Relaxed structures from a DFT study of MoO2Cl2 adsorbed on bare Cu(111)

They can include metastable forms and reference structures, such as a clean host or a free molecule. Learned potentials proposed many of the starting structures, and made any amorphous part.

A slab (Cl2Cu64MoO2), relaxed in r2SCAN+rVV10 with the first 32 atoms held:
69
Lattice="10.07 0 0 -5.035 8.7209 0 0 0 27" pbc="T T F"
Cu 0 1.454 5
Cu 2.518 1.454 5
Cu 5.035 1.454 5
Cu 7.553 1.454 5
Cu -1.259 3.634 5
Cu 1.259 3.634 5
Cu 3.776 3.634 5
Cu 6.294 3.634 5
Cu -2.518 5.814 5
Cu 0 5.814 5
Cu 2.518 5.814 5
Cu 5.035 5.814 5
Cu -3.776 7.994 5
Cu -1.259 7.994 5
Cu 1.259 7.994 5
Cu 3.776 7.994 5
Cu 1.259 0.727 7.056
Cu 3.776 0.727 7.056
Cu 6.294 0.727 7.056
Cu 8.811 0.727 7.056
Cu 0 2.907 7.056
Cu 2.518 2.907 7.056
Cu 5.035 2.907 7.056
Cu 7.553 2.907 7.056
Cu -1.259 5.087 7.056
Cu 1.259 5.087 7.056
Cu 3.776 5.087 7.056
Cu 6.294 5.087 7.056
Cu -2.518 7.267 7.056
Cu 0 7.267 7.056
Cu 2.518 7.267 7.056
Cu 5.035 7.267 7.056
Cu 2.482 0.013 9.076
Cu 5.02 0.007 9.113
Cu 7.523 0.015 9.119
Cu 10.025 0.007 9.099
Cu 1.223 2.21 9.1
Cu 3.741 2.2 9.09
Cu 6.274 2.193 9.108
Cu 8.771 2.193 9.106
Cu -0.009 4.391 9.139
Cu 2.479 4.368 9.076
Cu 4.997 4.385 9.086
Cu 7.525 4.383 9.09
Cu -1.272 6.546 9.124
Cu 1.224 6.568 9.128
Cu 3.739 6.573 9.102
Cu 6.26 6.556 9.093
Cu 2.482 1.448 11.103
Cu -0.031 1.465 11.085
Cu 4.968 1.498 11.105
Cu -1.32 3.671 11.094
Cu 3.759 3.656 11.113
Cu 6.246 3.678 11.12
Cu -2.581 5.842 11.121
Cu 2.524 5.811 11.087
Cu 5.002 5.835 11.136
Cu -3.815 8.012 11.118
Cu -1.325 8.038 11.112
Cu 7.513 1.531 11.171
Cu 1.226 3.594 11.197
Cu 1.205 8.029 11.172
Cu 3.759 8.009 11.18
Cu -0.077 5.872 11.25
Cl 7.464 0.133 13.033
O 1.336 3.504 13.256
Mo 1.615 5.213 13.311
O 0.087 6.029 13.322
Cl 3.129 5.781 14.887

A slab (Cl2Cu64MoO2), relaxed in r2SCAN+rVV10 with the first 32 atoms held:
69
Lattice="10.07 0 0 -5.035 8.7209 0 0 0 27" pbc="T T F"
Cu 0 1.454 5
Cu 2.518 1.454 5
Cu 5.035 1.454 5
Cu 7.553 1.454 5
Cu -1.259 3.634 5
Cu 1.259 3.634 5
Cu 3.776 3.634 5
Cu 6.294 3.634 5
Cu -2.518 5.814 5
Cu 0 5.814 5
Cu 2.518 5.814 5
Cu 5.035 5.814 5
Cu -3.776 7.994 5
Cu -1.259 7.994 5
Cu 1.259 7.994 5
Cu 3.776 7.994 5
Cu 1.259 0.727 7.056
Cu 3.776 0.727 7.056
Cu 6.294 0.727 7.056
Cu 8.811 0.727 7.056
Cu 0 2.907 7.056
Cu 2.518 2.907 7.056
Cu 5.035 2.907 7.056
Cu 7.553 2.907 7.056
Cu -1.259 5.087 7.056
Cu 1.259 5.087 7.056
Cu 3.776 5.087 7.056
Cu 6.294 5.087 7.056
Cu -2.518 7.267 7.056
Cu 0 7.267 7.056
Cu 2.518 7.267 7.056
Cu 5.035 7.267 7.056
Cu 2.505 0.009 9.119
Cu 4.983 0.025 9.057
Cu 7.543 0.032 9.072
Cu 10.035 0.015 9.097
Cu 1.232 2.196 9.084
Cu 3.752 2.203 9.1
Cu 6.276 2.174 9.134
Cu 8.778 2.189 9.099
Cu -0.031 4.389 9.104
Cu 2.49 4.397 9.121
Cu 5.003 4.376 9.092
Cu 7.52 4.374 9.09
Cu 1.228 6.543 9.111
Cu -1.292 6.564 9.109
Cu 3.726 6.57 9.145
Cu 6.257 6.555 9.089
Cu 1.214 8.092 10.979
Cu -0.003 1.494 11.104
Cu 2.478 1.476 11.131
Cu 1.22 3.635 11.115
Cu -1.309 3.651 11.096
Cu 3.737 3.65 11.126
Cu 6.238 3.654 11.13
Cu -2.602 5.809 11.107
Cu -0.074 5.787 11.142
Cu 4.994 5.822 11.126
Cu -3.802 8.007 11.104
Cu 4.976 1.477 11.153
Cu 7.531 1.518 11.198
Cu -1.303 8.022 11.216
Cu 3.769 8.013 11.169
Cu 2.456 5.833 11.251
O -0.739 6.677 12.909
Cl 8.159 0.313 13.185
Mo 0.729 7.584 13.34
Cl 2.215 5.843 13.801
O 5.352 0.112 14.385

A slab (Cl2Cu64MoO2), relaxed in r2SCAN+rVV10 with the first 32 atoms held:
69
Lattice="10.07 0 0 -5.035 8.7209 0 0 0 27" pbc="T T F"
Cu 0 1.454 5
Cu 2.518 1.454 5
Cu 5.035 1.454 5
Cu 7.553 1.454 5
Cu -1.259 3.634 5
Cu 1.259 3.634 5
Cu 3.776 3.634 5
Cu 6.294 3.634 5
Cu -2.518 5.814 5
Cu 0 5.814 5
Cu 2.518 5.814 5
Cu 5.035 5.814 5
Cu -3.776 7.994 5
Cu -1.259 7.994 5
Cu 1.259 7.994 5
Cu 3.776 7.994 5
Cu 1.259 0.727 7.056
Cu 3.776 0.727 7.056
Cu 6.294 0.727 7.056
Cu 8.811 0.727 7.056
Cu 0 2.907 7.056
Cu 2.518 2.907 7.056
Cu 5.035 2.907 7.056
Cu 7.553 2.907 7.056
Cu -1.259 5.087 7.056
Cu 1.259 5.087 7.056
Cu 3.776 5.087 7.056
Cu 6.294 5.087 7.056
Cu -2.518 7.267 7.056
Cu 0 7.267 7.056
Cu 2.518 7.267 7.056
Cu 5.035 7.267 7.056
Cu 2.498 0.013 9.11
Cu 4.988 0.031 9.127
Cu 7.522 0.019 9.103
Cu 10.027 0.027 9.102
Cu 1.214 2.193 9.105
Cu 3.77 2.195 9.116
Cu 6.272 2.183 9.134
Cu 8.778 2.191 9.102
Cu -0.028 4.382 9.09
Cu 2.49 4.38 9.084
Cu 5.005 4.377 9.088
Cu 7.526 4.374 9.079
Cu -1.285 6.57 9.109
Cu 1.23 6.554 9.069
Cu 3.741 6.58 9.127
Cu 6.264 6.557 9.09
Cu 2.481 1.499 11.096
Cu -1.297 3.691 11.095
Cu 1.232 3.676 11.114
Cu 3.732 3.681 11.115
Cu 6.257 3.689 11.109
Cu -2.579 5.812 11.11
Cu -0.031 5.812 11.121
Cu 2.469 5.824 11.136
Cu 4.992 5.827 11.126
Cu -3.828 7.994 11.081
Cu 1.207 7.961 11.078
Cu 0.015 1.517 11.161
Cu 5.008 1.525 11.24
Cu 7.516 1.496 11.158
Cu -1.36 7.979 11.207
Cu 3.728 7.976 11.19
Cl 8.882 0.798 13.009
O -1.387 7.89 13.249
O 5.272 1.467 13.305
Mo 0.252 8.455 13.31
Cl 1.487 7.414 14.888

A slab (Cl2Cu64MoO2), relaxed in r2SCAN+rVV10 with the first 32 atoms held:
69
Lattice="10.07 0 0 -5.035 8.7209 0 0 0 27" pbc="T T F"
Cu 0 1.454 5
Cu 2.518 1.454 5
Cu 5.035 1.454 5
Cu 7.553 1.454 5
Cu -1.259 3.634 5
Cu 1.259 3.634 5
Cu 3.776 3.634 5
Cu 6.294 3.634 5
Cu -2.518 5.814 5
Cu 0 5.814 5
Cu 2.518 5.814 5
Cu 5.035 5.814 5
Cu -3.776 7.994 5
Cu -1.259 7.994 5
Cu 1.259 7.994 5
Cu 3.776 7.994 5
Cu 1.259 0.727 7.056
Cu 3.776 0.727 7.056
Cu 6.294 0.727 7.056
Cu 8.811 0.727 7.056
Cu 0 2.907 7.056
Cu 2.518 2.907 7.056
Cu 5.035 2.907 7.056
Cu 7.553 2.907 7.056
Cu -1.259 5.087 7.056
Cu 1.259 5.087 7.056
Cu 3.776 5.087 7.056
Cu 6.294 5.087 7.056
Cu -2.518 7.267 7.056
Cu 0 7.267 7.056
Cu 2.518 7.267 7.056
Cu 5.035 7.267 7.056
Cu 2.489 0.017 9.083
Cu 5.004 0.019 9.085
Cu 7.516 0.032 9.108
Cu 10.037 0.016 9.09
Cu 1.229 2.202 9.09
Cu 3.744 2.213 9.102
Cu 6.267 2.201 9.089
Cu 8.771 2.204 9.111
Cu -0.047 4.376 9.108
Cu 2.499 4.373 9.116
Cu 4.984 4.39 9.134
Cu 7.52 4.373 9.091
Cu -1.29 6.558 9.084
Cu 1.23 6.558 9.081
Cu 3.757 6.551 9.118
Cu 6.249 6.553 9.104
Cu 4.986 1.44 11.089
Cu -0.024 1.468 11.105
Cu 2.462 1.456 11.109
Cu 1.202 3.654 11.11
Cu 6.238 3.661 11.082
Cu -0.038 5.85 11.12
Cu -2.53 5.865 11.088
Cu 2.45 5.854 11.106
Cu -3.806 8.042 11.11
Cu -1.3 8.019 11.117
Cu 1.21 8.011 11.121
Cu 3.732 8.033 11.111
Cu 7.508 1.454 11.167
Cu 3.699 3.623 11.221
Cu -1.283 3.674 11.168
Cu 5.009 5.885 11.225
Cl 7.592 2.906 13.237
O 3.75 3.482 13.258
O 5.185 5.886 13.269
Mo 5.324 4.173 13.475
Cl 5.841 3.821 15.675

A slab (Cl2Cu64MoO2), relaxed in r2SCAN+rVV10 with the first 32 atoms held:
69
Lattice="10.07 0 0 -5.035 8.7209 0 0 0 27" pbc="T T F"
Cu 0 1.454 5
Cu 2.518 1.454 5
Cu 5.035 1.454 5
Cu 7.553 1.454 5
Cu -1.259 3.634 5
Cu 1.259 3.634 5
Cu 3.776 3.634 5
Cu 6.294 3.634 5
Cu -2.518 5.814 5
Cu 0 5.814 5
Cu 2.518 5.814 5
Cu 5.035 5.814 5
Cu -3.776 7.994 5
Cu -1.259 7.994 5
Cu 1.259 7.994 5
Cu 3.776 7.994 5
Cu 1.259 0.727 7.056
Cu 3.776 0.727 7.056
Cu 6.294 0.727 7.056
Cu 8.811 0.727 7.056
Cu 0 2.907 7.056
Cu 2.518 2.907 7.056
Cu 5.035 2.907 7.056
Cu 7.553 2.907 7.056
Cu -1.259 5.087 7.056
Cu 1.259 5.087 7.056
Cu 3.776 5.087 7.056
Cu 6.294 5.087 7.056
Cu -2.518 7.267 7.056
Cu 0 7.267 7.056
Cu 2.518 7.267 7.056
Cu 5.035 7.267 7.056
Cu 2.499 0.001 9.117
Cu 4.992 0.013 9.108
Cu 7.521 0.02 9.081
Cu 10.044 0.016 9.099
Cu 1.226 2.193 9.09
Cu 3.746 2.21 9.108
Cu 6.263 2.213 9.101
Cu 8.78 2.205 9.096
Cu -0.04 4.382 9.087
Cu 2.497 4.37 9.111
Cu 5.007 4.379 9.124
Cu 7.505 4.377 9.107
Cu 3.76 6.548 9.118
Cu 6.248 6.549 9.103
Cu -1.288 6.572 9.082
Cu 1.222 6.559 9.093
Cu -0.048 1.482 11.12
Cu 2.452 1.472 11.103
Cu 5.007 1.466 11.091
Cu 7.525 1.471 11.118
Cu -1.297 3.655 11.134
Cu 1.196 3.651 11.118
Cu -2.55 5.841 11.09
Cu -0.045 5.822 11.119
Cu 2.447 5.847 11.108
Cu -3.842 8.018 11.143
Cu 1.251 8.023 11.109
Cu 3.724 8.025 11.119
Cu 3.688 3.629 11.173
Cu 6.276 3.631 11.177
Cu 4.99 5.853 11.201
Cu -1.255 8.04 11.218
Cl 4.921 4.278 13.032
O -1.091 7.984 13.27
Mo -2.356 6.793 13.387
Cl -4.273 7.776 14.132
O -1.859 5.457 14.282

A slab (Cl2Cu64MoO2), relaxed in r2SCAN+rVV10 with the first 32 atoms held:
69
Lattice="10.07 0 0 -5.035 8.7209 0 0 0 27" pbc="T T F"
Cu 0 1.454 5
Cu 2.518 1.454 5
Cu 5.035 1.454 5
Cu 7.553 1.454 5
Cu -1.259 3.634 5
Cu 1.259 3.634 5
Cu 3.776 3.634 5
Cu 6.294 3.634 5
Cu -2.518 5.814 5
Cu 0 5.814 5
Cu 2.518 5.814 5
Cu 5.035 5.814 5
Cu -3.776 7.994 5
Cu -1.259 7.994 5
Cu 1.259 7.994 5
Cu 3.776 7.994 5
Cu 1.259 0.727 7.056
Cu 3.776 0.727 7.056
Cu 6.294 0.727 7.056
Cu 8.811 0.727 7.056
Cu 0 2.907 7.056
Cu 2.518 2.907 7.056
Cu 5.035 2.907 7.056
Cu 7.553 2.907 7.056
Cu -1.259 5.087 7.056
Cu 1.259 5.087 7.056
Cu 3.776 5.087 7.056
Cu 6.294 5.087 7.056
Cu -2.518 7.267 7.056
Cu 0 7.267 7.056
Cu 2.518 7.267 7.056
Cu 5.035 7.267 7.056
Cu -0.014 0.03 9.121
Cu 2.491 0.001 9.135
Cu 5.009 0.012 9.108
Cu 7.506 0.009 9.1
Cu 1.209 2.194 9.107
Cu 3.743 2.195 9.083
Cu 6.269 2.194 9.092
Cu 8.796 2.183 9.102
Cu -0.031 4.399 9.121
Cu 2.487 4.378 9.087
Cu 5.003 4.382 9.095
Cu 7.521 4.371 9.082
Cu -1.281 6.561 9.112
Cu 1.229 6.566 9.121
Cu 3.743 6.557 9.073
Cu 6.26 6.569 9.1
Cu 2.489 1.509 11.101
Cu 4.994 1.516 11.104
Cu 7.496 1.491 11.114
Cu -1.315 3.663 11.102
Cu 1.235 3.671 11.11
Cu 3.734 3.657 11.13
Cu 6.247 3.657 11.123
Cu -2.57 5.793 11.087
Cu 2.506 5.817 11.113
Cu 4.977 5.815 11.119
Cu 3.712 7.995 11.086
Cu -0.048 1.53 11.227
Cu -0.035 5.794 11.182
Cu -3.791 7.98 11.199
Cu -1.309 8.046 11.154
Cu 1.258 8.048 11.195
Cl -0.087 7.277 12.993
O -0.207 1.516 13.296
O -3.819 7.788 13.261
Mo 4.673 8.509 13.291
Cl 3.23 7.654 14.804

A slab (Cl2Cu64MoO2), relaxed in rev-vdW-DF2 with the first 32 atoms held:
69
Lattice="10.204 0 0 -5.102 8.8369 0 0 0 27.3591" pbc="T T F"
Cu 0 1.473 5.066
Cu 2.551 1.473 5.066
Cu 5.102 1.473 5.066
Cu 7.653 1.473 5.066
Cu -1.276 3.682 5.066
Cu 1.276 3.682 5.066
Cu 3.826 3.682 5.066
Cu 6.378 3.682 5.066
Cu -2.551 5.891 5.066
Cu 0 5.891 5.066
Cu 2.551 5.891 5.066
Cu 5.102 5.891 5.066
Cu -3.826 8.1 5.066
Cu -1.276 8.1 5.066
Cu 1.276 8.1 5.066
Cu 3.826 8.1 5.066
Cu 1.276 0.737 7.15
Cu 3.826 0.737 7.15
Cu 6.378 0.737 7.15
Cu 8.928 0.737 7.15
Cu 0 2.946 7.15
Cu 2.551 2.946 7.15
Cu 5.102 2.946 7.15
Cu 7.653 2.946 7.15
Cu -1.276 5.155 7.15
Cu 1.276 5.155 7.15
Cu 3.826 5.155 7.15
Cu 6.378 5.155 7.15
Cu -2.551 7.364 7.15
Cu 0 7.364 7.15
Cu 2.552 7.364 7.15
Cu 5.102 7.364 7.15
Cu 2.522 0.021 9.199
Cu 5.089 0.011 9.235
Cu 10.162 0.018 9.225
Cu 1.23 2.222 9.225
Cu 3.798 2.232 9.2
Cu 6.369 2.213 9.239
Cu 8.902 2.209 9.216
Cu -0.022 4.437 9.221
Cu 2.527 4.442 9.188
Cu 5.066 4.437 9.207
Cu 7.622 4.432 9.207
Cu -1.293 6.633 9.236
Cu 6.342 6.646 9.205
Cu 1.23 6.653 9.249
Cu 3.796 6.668 9.221
Cu 7.621 0.009 9.259
Cu -1.339 3.705 11.222
Cu 1.275 3.703 11.25
Cu 2.542 5.892 11.243
Cu -3.836 8.105 11.244
Cu 0.032 1.533 11.294
Cu 2.539 1.497 11.262
Cu 5.044 1.522 11.261
Cu 7.583 1.532 11.316
Cu 3.79 3.707 11.279
Cu 6.322 3.717 11.276
Cu -2.622 5.904 11.263
Cu -0.096 5.861 11.344
Cu 5.072 5.902 11.276
Cu -1.346 8.13 11.255
Cu 3.809 8.072 11.336
Cu 1.198 8.146 11.361
Cl 9.013 0.83 13.132
O 0.047 5.543 13.459
Mo 1.544 6.429 13.465
O 1.174 8.129 13.455
Cl 3.065 5.764 15.005

A slab (Cl2Cu64MoO2), relaxed in vdW-DF2 with the first 32 atoms held:
69
Lattice="10.6168 0 0 -5.3084 9.1944 0 0 0 28.4661" pbc="T T F"
Cu 0 1.533 5.271
Cu 2.655 1.533 5.271
Cu 5.308 1.533 5.271
Cu 7.963 1.533 5.271
Cu -1.327 3.831 5.271
Cu 1.327 3.831 5.271
Cu 3.981 3.831 5.271
Cu 6.636 3.831 5.271
Cu -2.655 6.13 5.271
Cu 0 6.13 5.271
Cu 2.655 6.13 5.271
Cu 5.308 6.13 5.271
Cu -3.981 8.428 5.271
Cu -1.327 8.428 5.271
Cu 1.327 8.428 5.271
Cu 3.981 8.428 5.271
Cu 1.327 0.766 7.439
Cu 3.981 0.766 7.439
Cu 6.636 0.766 7.439
Cu 9.289 0.766 7.439
Cu 0 3.065 7.439
Cu 2.655 3.065 7.439
Cu 5.308 3.065 7.439
Cu 7.963 3.065 7.439
Cu -1.327 5.363 7.439
Cu 1.327 5.363 7.439
Cu 3.981 5.363 7.439
Cu 6.636 5.363 7.439
Cu -2.655 7.662 7.439
Cu 0 7.662 7.439
Cu 2.655 7.662 7.439
Cu 5.308 7.662 7.439
Cu 2.642 0.014 9.569
Cu 5.308 0.003 9.581
Cu 7.936 0.012 9.633
Cu 10.577 0.02 9.611
Cu 1.279 2.299 9.601
Cu 3.963 2.314 9.568
Cu 6.636 2.296 9.614
Cu 9.272 2.295 9.6
Cu -0.018 4.633 9.616
Cu 2.638 4.618 9.573
Cu 5.28 4.607 9.568
Cu 7.933 4.601 9.57
Cu -1.333 6.899 9.613
Cu 1.292 6.896 9.592
Cu 3.955 6.943 9.607
Cu 6.609 6.909 9.563
Cu 2.658 1.55 11.723
Cu 5.262 1.553 11.725
Cu 3.957 3.845 11.729
Cu -1.385 3.867 11.675
Cu 1.338 3.853 11.704
Cu 6.58 3.861 11.737
Cu -2.729 6.13 11.713
Cu 2.641 6.125 11.726
Cu 5.291 6.127 11.722
Cu -3.963 8.417 11.685
Cu -1.367 8.465 11.72
Cu 0.068 1.607 11.779
Cu 7.856 1.598 11.783
Cu -0.091 6.098 11.848
Cu 1.279 8.403 11.755
Cu 3.967 8.369 11.791
Cl 9.327 0.88 13.666
O -0.18 6.18 14.02
Mo 1.038 7.448 14.186
O 0.402 8.84 14.961
Cl 2.976 6.662 15.174

A slab (Cl2Cu64MoO2), relaxed in rev-vdW-DF2 with the first 32 atoms held:
69
Lattice="10.204 0 0 -5.102 8.8369 0 0 0 27.3591" pbc="T T F"
Cu 0 1.473 5.066
Cu 2.551 1.473 5.066
Cu 5.102 1.473 5.066
Cu 7.653 1.473 5.066
Cu -1.276 3.682 5.066
Cu 1.276 3.682 5.066
Cu 3.826 3.682 5.066
Cu 6.378 3.682 5.066
Cu -2.551 5.891 5.066
Cu 0 5.891 5.066
Cu 2.551 5.891 5.066
Cu 5.102 5.891 5.066
Cu -3.826 8.1 5.066
Cu -1.276 8.1 5.066
Cu 1.276 8.1 5.066
Cu 3.826 8.1 5.066
Cu 1.276 0.737 7.15
Cu 3.826 0.737 7.15
Cu 6.378 0.737 7.15
Cu 8.928 0.737 7.15
Cu 0 2.946 7.15
Cu 2.551 2.946 7.15
Cu 5.102 2.946 7.15
Cu 7.653 2.946 7.15
Cu -1.276 5.155 7.15
Cu 1.276 5.155 7.15
Cu 3.826 5.155 7.15
Cu 6.378 5.155 7.15
Cu -2.551 7.364 7.15
Cu 0 7.364 7.15
Cu 2.552 7.364 7.15
Cu 5.102 7.364 7.15
Cu -0.012 0.029 9.237
Cu 5.078 0.011 9.227
Cu 7.61 0.007 9.22
Cu 1.228 2.221 9.226
Cu 3.796 2.224 9.2
Cu 6.356 2.223 9.21
Cu 8.916 2.211 9.22
Cu 2.523 4.434 9.204
Cu 5.072 4.439 9.213
Cu 7.624 4.428 9.2
Cu -0.028 4.457 9.239
Cu -1.294 6.648 9.231
Cu 3.797 6.645 9.193
Cu 1.247 6.652 9.239
Cu 6.346 6.656 9.219
Cu 2.527 0 9.255
Cu 2.527 1.528 11.248
Cu 5.066 1.535 11.248
Cu -1.328 3.71 11.248
Cu -2.601 5.87 11.23
Cu 3.77 8.102 11.237
Cu 7.602 1.51 11.262
Cu 1.257 3.716 11.258
Cu 3.789 3.705 11.279
Cu 6.335 3.705 11.273
Cu -0.031 5.866 11.326
Cu 2.545 5.893 11.253
Cu 5.049 5.891 11.268
Cu -3.841 8.089 11.345
Cu -1.326 8.153 11.299
Cu 1.282 8.156 11.334
Cu -0.043 1.546 11.37
Cl -0.073 7.375 13.147
O -0.21 1.53 13.491
O -3.876 7.903 13.458
Mo 4.746 8.632 13.465
Cl 3.28 7.76 14.954

A slab (Cl2Cu64MoO2), relaxed in vdW-DF2 with the first 32 atoms held:
69
Lattice="10.6168 0 0 -5.3084 9.1944 0 0 0 28.4661" pbc="T T F"
Cu 0 1.533 5.271
Cu 2.655 1.533 5.271
Cu 5.308 1.533 5.271
Cu 7.963 1.533 5.271
Cu -1.327 3.831 5.271
Cu 1.327 3.831 5.271
Cu 3.981 3.831 5.271
Cu 6.636 3.831 5.271
Cu -2.655 6.13 5.271
Cu 0 6.13 5.271
Cu 2.655 6.13 5.271
Cu 5.308 6.13 5.271
Cu -3.981 8.428 5.271
Cu -1.327 8.428 5.271
Cu 1.327 8.428 5.271
Cu 3.981 8.428 5.271
Cu 1.327 0.766 7.439
Cu 3.981 0.766 7.439
Cu 6.636 0.766 7.439
Cu 9.289 0.766 7.439
Cu 0 3.065 7.439
Cu 2.655 3.065 7.439
Cu 5.308 3.065 7.439
Cu 7.963 3.065 7.439
Cu -1.327 5.363 7.439
Cu 1.327 5.363 7.439
Cu 3.981 5.363 7.439
Cu 6.636 5.363 7.439
Cu -2.655 7.662 7.439
Cu 0 7.662 7.439
Cu 2.655 7.662 7.439
Cu 5.308 7.662 7.439
Cu -0.006 0.024 9.608
Cu 5.294 0.005 9.604
Cu 1.283 2.303 9.595
Cu 3.958 2.311 9.56
Cu 6.623 2.311 9.57
Cu 9.29 2.294 9.588
Cu -0.016 4.642 9.614
Cu 2.634 4.606 9.565
Cu 5.286 4.613 9.574
Cu 7.943 4.602 9.561
Cu -1.331 6.916 9.614
Cu 1.302 6.92 9.619
Cu 3.963 6.924 9.572
Cu 6.61 6.926 9.59
Cu -2.669 9.187 9.634
Cu 2.628 9.19 9.608
Cu 2.649 1.593 11.702
Cu 5.286 1.608 11.692
Cu 7.915 1.585 11.705
Cu -1.371 3.848 11.701
Cu 3.957 3.847 11.741
Cu 6.605 3.85 11.734
Cu 1.331 3.854 11.716
Cu -2.701 6.091 11.673
Cu 2.676 6.114 11.689
Cu 5.273 6.103 11.714
Cu -0.027 1.61 11.817
Cu -0.019 6.057 11.795
Cu -3.979 8.409 11.801
Cu 3.955 8.423 11.751
Cu -1.387 8.499 11.764
Cu 1.38 8.502 11.785
Cl -0.037 7.666 13.655
O -0.227 1.545 14.1
O -4.056 8.243 14.054
Mo 4.969 8.989 14.067
Cl 3.458 8.066 15.544
